Relaxed crystal structures

Cu2CoTeO6 (I212121), relaxed in r2SCAN+U+rVV10:
{"group": "I2_12_12_1", "cell": {"a": 9.488, "b": 9.582, "c": 9.579}, "sites": [["Cu", "4a", 0.2178, 0, 0.25], ["Cu", "4b", 0.25, 0.28, 0], ["Cu", "4b", 0.25, 0.7766, 0], ["Cu", "4c", 0, 0.25, 0.72], ["Co", "4a", 0.7154, 0, 0.25], ["Co", "4c", 0, 0.25, 0.2113], ["Te", "8d", 0.0043, 0.0022, -0.0016], ["O", "8d", 0.072, 0.3776, 0.8564], ["O", "8d", 0.0732, 0.1173, 0.3565], ["O", "8d", 0.124, 0.3628, 0.5836], ["O", "8d", 0.1274, 0.141, 0.0763], ["O", "8d", 0.139, 0.4155, 0.1189], ["O", "8d", 0.1471, 0.0818, 0.6198]]}

Cu2CoTeO6 (Ibca), relaxed in r2SCAN+U+rVV10:
{"group": "Ibca", "cell": {"a": 9.508, "b": 9.502, "c": 9.637}, "sites": [["Co", "8c", 0.2119, 0, 0.25], ["Cu", "8d", 0.25, 0.2783, 0], ["Cu", "8e", 0, 0.25, 0.2207], ["Te", "8a", 0, 0, 0], ["O", "16f", 0.0709, 0.1247, 0.3595], ["O", "16f", 0.1247, 0.1392, 0.0875], ["O", "16f", 0.1464, 0.0773, 0.6148]]}

SrCu3Mn4O12 (Im-3), relaxed in r2SCAN+U+rVV10:
{"group": "Im-3", "cell": {"a": 7.229}, "sites": [["Sr", "2a", 0, 0, 0], ["Cu", "6b", 0, 0.5, 0.5], ["Mn", "8c", 0.25, 0.25, 0.25], ["O", "24g", 0, 0.1856, 0.3045]]}

BiCu3Co4O12 (Im-3), relaxed in r2SCAN+U+rVV10:
{"group": "Im-3", "cell": {"a": 7.136}, "sites": [["Bi", "2a", 0, 0, 0], ["Cu", "6b", 0, 0.5, 0.5], ["Co", "8c", 0.25, 0.25, 0.25], ["O", "24g", 0, 0.176, 0.3096]]}
